Relaxed structures from a DFT study of one Pd atom on free-standing pristine monolayer h-BN

They can include metastable forms and reference structures, such as a clean host or a free molecule. Learned potentials proposed many of the starting structures, and made any amorphous part.

A slab (36 B, 36 N and 1 Pd atoms), relaxed in r2SCAN+rVV10:
73
Lattice="14.9964 0 0 -7.4982 12.9873 0 0 0 14" pbc="T T F"
N 3.752 0.721 5.934
N 6.248 0.721 5.926
N 8.745 0.721 5.933
B 4.999 1.443 5.932
B 7.497 1.443 5.931
B 9.993 1.443 5.95
N 4.999 2.886 5.937
N 7.497 2.886 5.937
B 3.749 3.608 5.942
B 6.248 3.608 5.936
B 8.747 3.608 5.941
N -1.25 5.054 5.932
N 1.25 5.053 5.935
N 3.749 5.051 5.938
N 6.248 5.05 5.938
N 8.747 5.051 5.936
N 11.246 5.053 5.933
B -2.5 5.774 5.926
B 0 5.774 5.927
B 2.5 5.773 5.932
B 4.999 5.772 5.937
B 7.498 5.772 5.935
B 9.996 5.773 5.93
N -2.5 7.216 5.918
N 0 7.216 5.919
N 2.499 7.215 5.926
N 4.998 7.214 5.937
N 7.498 7.214 5.936
N 9.997 7.215 5.924
B -3.749 7.937 5.919
B -1.25 7.937 5.915
B 1.249 7.937 5.92
B 3.748 7.935 5.931
B 6.248 7.936 5.941
B 8.748 7.935 5.93
N -3.749 9.379 5.917
N -1.25 9.38 5.913
N 1.248 9.379 5.918
N 3.747 9.377 5.934
N 8.749 9.377 5.933
B -4.998 10.1 5.926
B -2.499 10.101 5.915
B -0.001 10.101 5.915
B 2.498 10.1 5.926
B 7.5 10.098 5.95
N -4.996 11.542 5.931
N -2.499 11.544 5.918
N -0.001 11.543 5.918
N 2.496 11.542 5.93
B -3.748 12.265 5.927
B -1.25 12.265 5.92
B 1.247 12.265 5.926
N 1.258 0.719 5.966
N 11.238 0.719 5.966
N 13.746 0.722 5.968
B 2.503 1.443 5.951
B 0.014 1.451 6.023
B 12.482 1.451 6.024
N 0.002 2.895 5.968
N 2.5 2.887 5.952
N 9.996 2.887 5.951
N 12.494 2.895 5.967
B -1.25 3.612 5.955
B 1.251 3.611 5.951
B 11.245 3.611 5.95
N 6.248 9.378 5.952
B 4.996 10.098 5.95
N 4.992 11.538 5.966
N 7.504 11.538 5.967
B 6.248 12.249 6.024
B -6.245 12.263 5.954
B 3.745 12.263 5.954
Pd 13.743 0.717 8.087

A slab (36 B, 36 N and 1 Pd atoms), relaxed in r2SCAN+rVV10:
73
Lattice="14.9964 0 0 -7.4982 12.9873 0 0 0 14" pbc="T T F"
N 6.248 0.741 5.936
N 8.746 0.741 5.936
B 2.5 1.466 5.95
B 4.998 1.463 5.94
B 7.497 1.463 5.935
B 9.996 1.463 5.94
B 12.494 1.466 5.95
N -0.001 2.909 5.932
N 2.499 2.909 5.935
N 4.998 2.906 5.937
N 7.497 2.906 5.937
N 9.996 2.906 5.937
N 12.495 2.909 5.935
B -1.251 3.629 5.929
B 1.249 3.629 5.929
B 3.749 3.628 5.932
B 6.247 3.627 5.936
B 8.746 3.627 5.936
B 11.245 3.628 5.932
N -1.251 5.072 5.921
N 1.248 5.072 5.921
N 3.748 5.071 5.928
N 6.247 5.07 5.937
N 8.747 5.07 5.937
N 11.246 5.071 5.928
B -2.501 5.792 5.922
B -0.001 5.792 5.918
B 2.498 5.792 5.922
B 4.997 5.791 5.932
B 7.497 5.791 5.941
B 9.997 5.791 5.932
N -2.5 7.234 5.92
N -0.001 7.235 5.915
N 2.497 7.234 5.92
N 4.996 7.233 5.934
N 9.998 7.233 5.934
B -3.749 7.955 5.927
B -1.251 7.956 5.917
B 1.248 7.956 5.917
B 3.747 7.955 5.927
N -3.747 9.398 5.93
N -1.25 9.399 5.919
N 1.248 9.399 5.919
N 3.745 9.398 5.93
B -2.499 10.121 5.926
B -0.001 10.121 5.92
B 2.496 10.121 5.926
N -2.498 11.563 5.932
N -0.001 11.564 5.925
N 2.495 11.563 5.932
B -3.746 12.285 5.949
B -1.25 12.286 5.93
B 1.247 12.286 5.93
B 3.744 12.285 5.949
N 3.749 0.742 5.95
N 11.245 0.742 5.95
N 1.251 0.75 5.965
N 13.743 0.75 5.965
B -0.001 1.468 5.954
N 7.497 7.233 5.952
B 6.245 7.953 5.95
B 8.749 7.953 5.95
N 6.241 9.393 5.965
N 8.753 9.393 5.965
B -4.996 10.119 5.952
B 4.993 10.119 5.953
B 7.497 10.105 6.021
N -4.992 11.562 5.964
N 4.989 11.562 5.964
N 7.497 11.564 5.965
B -6.236 12.294 6.021
B 6.233 12.294 6.021
Pd 7.497 11.561 8.085

A slab (36 B, 36 N and 1 Pd atoms), relaxed in r2SCAN+rVV10:
73
Lattice="14.9964 0 0 -7.4982 12.9873 0 0 0 14" pbc="T T F"
N 3.751 0.7 5.938
N 6.248 0.701 5.925
N 8.746 0.701 5.923
N 11.243 0.7 5.935
B 4.999 1.423 5.932
B 7.497 1.423 5.925
B 9.995 1.423 5.93
N 5 2.866 5.936
N 7.497 2.866 5.929
N 9.993 2.866 5.934
B 3.752 3.587 5.949
B 6.248 3.588 5.934
B 8.746 3.588 5.932
B 11.242 3.587 5.947
N 3.749 5.032 5.948
N 6.248 5.031 5.938
N 8.746 5.031 5.937
N 11.245 5.032 5.947
B -2.502 5.756 5.943
B -0.001 5.757 5.944
B 2.5 5.756 5.944
B 4.998 5.753 5.941
B 7.497 5.752 5.939
B 9.996 5.753 5.94
N -2.502 7.198 5.928
N -0.001 7.199 5.922
N 2.499 7.198 5.929
N 4.998 7.196 5.938
N 7.497 7.195 5.943
N 9.996 7.196 5.938
B -3.751 7.918 5.932
B -1.252 7.919 5.921
B 1.249 7.919 5.921
B 3.749 7.918 5.932
B 6.247 7.917 5.942
B 8.746 7.917 5.942
N -3.75 9.36 5.931
N -1.251 9.361 5.918
N 1.248 9.361 5.917
N 3.748 9.36 5.93
N 6.247 9.359 5.946
N 8.747 9.359 5.947
B -5 10.08 5.941
B -2.501 10.081 5.924
B -0.001 10.082 5.916
B 2.498 10.081 5.923
B 4.997 10.08 5.94
N -4.998 11.522 5.945
N -2.5 11.524 5.926
N -0.001 11.524 5.917
N 2.497 11.524 5.924
N 4.996 11.522 5.943
B -3.749 12.245 5.936
B -1.251 12.246 5.922
B 1.248 12.246 5.921
B 3.747 12.245 5.934
N 1.255 0.696 5.973
N 13.739 0.696 5.972
B -0.001 1.407 6.026
B 2.502 1.421 5.958
B 12.492 1.421 5.956
N -0.001 2.866 5.963
N 2.507 2.864 5.965
N 12.487 2.864 5.963
B -1.265 3.596 6.017
B 1.263 3.596 6.018
N -1.253 5.04 5.956
N 1.251 5.04 5.957
B 7.497 10.081 5.952
N 7.497 11.523 5.964
B -6.248 12.243 5.961
B 6.245 12.243 5.96
Pd -0.002 2.876 8.084

A slab (36 B, 36 N and 1 Pd atoms), relaxed in r2SCAN+rVV10:
73
Lattice="14.9964 0 0 -7.4982 12.9873 0 0 0 14" pbc="T T F"
N 6.241 0.726 5.937
N 8.738 0.726 5.925
N 11.235 0.726 5.931
B 7.489 1.448 5.932
B 9.987 1.448 5.929
B 12.483 1.448 5.947
N 7.489 2.891 5.936
N 9.987 2.891 5.934
N 12.486 2.892 5.948
B -1.261 3.616 5.947
B 6.239 3.613 5.941
B 8.738 3.613 5.934
B 11.237 3.613 5.938
N -1.261 5.058 5.93
N 1.24 5.059 5.928
N 3.74 5.059 5.932
N 6.239 5.056 5.935
N 8.738 5.056 5.936
N 11.237 5.056 5.934
B -2.51 5.778 5.929
B -0.01 5.779 5.924
B 2.49 5.779 5.924
B 4.99 5.778 5.929
B 7.488 5.777 5.935
B 9.987 5.777 5.935
N -2.509 7.22 5.926
N -0.01 7.221 5.916
N 2.489 7.221 5.915
N 4.989 7.22 5.923
N 7.488 7.22 5.935
N 9.988 7.22 5.937
B -3.759 7.941 5.932
B -1.26 7.942 5.92
B 1.24 7.942 5.913
B 3.739 7.942 5.917
B 6.238 7.941 5.929
B 8.738 7.941 5.941
N -3.757 9.383 5.937
N -1.259 9.384 5.92
N 1.24 9.385 5.912
N 3.738 9.384 5.915
N 6.237 9.383 5.933
B -2.508 10.105 5.931
B -0.01 10.106 5.916
B 2.489 10.106 5.913
B 4.988 10.105 5.925
N -2.506 11.548 5.936
N -0.009 11.549 5.92
N 2.489 11.549 5.917
N 4.986 11.548 5.929
B -1.258 12.27 5.93
B 1.24 12.271 5.92
B 3.737 12.27 5.924
N 1.24 0.727 5.969
N 3.748 0.724 5.97
N 13.728 0.724 5.965
B 4.993 1.448 5.953
B -0.024 1.456 6.022
B 2.504 1.456 6.026
N -0.012 2.9 5.964
N 2.492 2.9 5.967
N 4.99 2.892 5.953
B 1.24 3.618 5.952
B 3.741 3.616 5.95
N 8.738 9.383 5.954
B -5.007 10.103 5.954
B 7.486 10.103 5.951
N -5.002 11.543 5.971
N 7.482 11.543 5.968
B -6.259 12.254 6.026
B -3.755 12.268 5.958
B 6.234 12.268 5.953
Pd 1.248 0.721 8.088

A slab (36 B and 36 N atoms), relaxed in r2SCAN+rVV10:
72
Lattice="14.9964 0 0 -7.4982 12.9873 0 0 0 14" pbc="T T F"
N 1.249 0.721 7.025
N 3.749 0.721 6.998
N 6.248 0.721 6.984
N 8.748 0.721 6.998
N 11.247 0.721 7.025
N 13.746 0.721 7.039
B -0.001 1.443 7.032
B 2.499 1.443 7.013
B 4.998 1.443 6.991
B 7.498 1.443 6.991
B 9.997 1.443 7.013
B 12.497 1.443 7.032
N -0.001 2.886 7.025
N 2.499 2.886 7.011
N 4.998 2.886 6.993
N 7.498 2.886 6.993
N 9.997 2.886 7.011
N 12.497 2.886 7.025
B -1.25 3.607 7.019
B 1.249 3.607 7.013
B 3.749 3.607 6.999
B 6.248 3.607 6.99
B 8.748 3.607 6.998
B 11.247 3.607 7.013
N -1.25 5.05 7
N 1.249 5.05 6.999
N 3.749 5.05 6.993
N 6.248 5.05 6.989
N 8.748 5.05 6.992
N 11.247 5.05 6.998
B -2.5 5.772 6.99
B 0 5.772 6.99
B 2.499 5.772 6.991
B 4.998 5.772 6.99
B 7.498 5.772 6.99
B 9.997 5.772 6.99
N -2.5 7.215 6.974
N -0.001 7.215 6.974
N 2.499 7.215 6.984
N 4.998 7.215 6.993
N 7.498 7.215 6.992
N 9.997 7.215 6.983
B -3.75 7.936 6.975
B -1.25 7.936 6.967
B 1.249 7.936 6.976
B 3.749 7.937 6.991
B 6.248 7.937 6.998
B 8.748 7.937 6.99
N -3.75 9.38 6.973
N -1.25 9.38 6.961
N 1.249 9.38 6.974
N 3.749 9.38 6.998
N 6.248 9.38 7.011
N 8.747 9.38 6.998
B -4.999 10.101 6.99
B -2.5 10.101 6.967
B 0 10.101 6.967
B 2.499 10.101 6.99
B 4.998 10.101 7.013
B 7.498 10.101 7.012
N -4.999 11.544 6.999
N -2.5 11.544 6.973
N 0 11.544 6.974
N 2.499 11.544 7
N 4.998 11.544 7.025
N 7.498 11.544 7.025
B -6.249 12.266 7.019
B -3.75 12.266 6.99
B -1.25 12.266 6.975
B 1.249 12.266 6.99
B 3.749 12.266 7.019
B 6.248 12.266 7.032
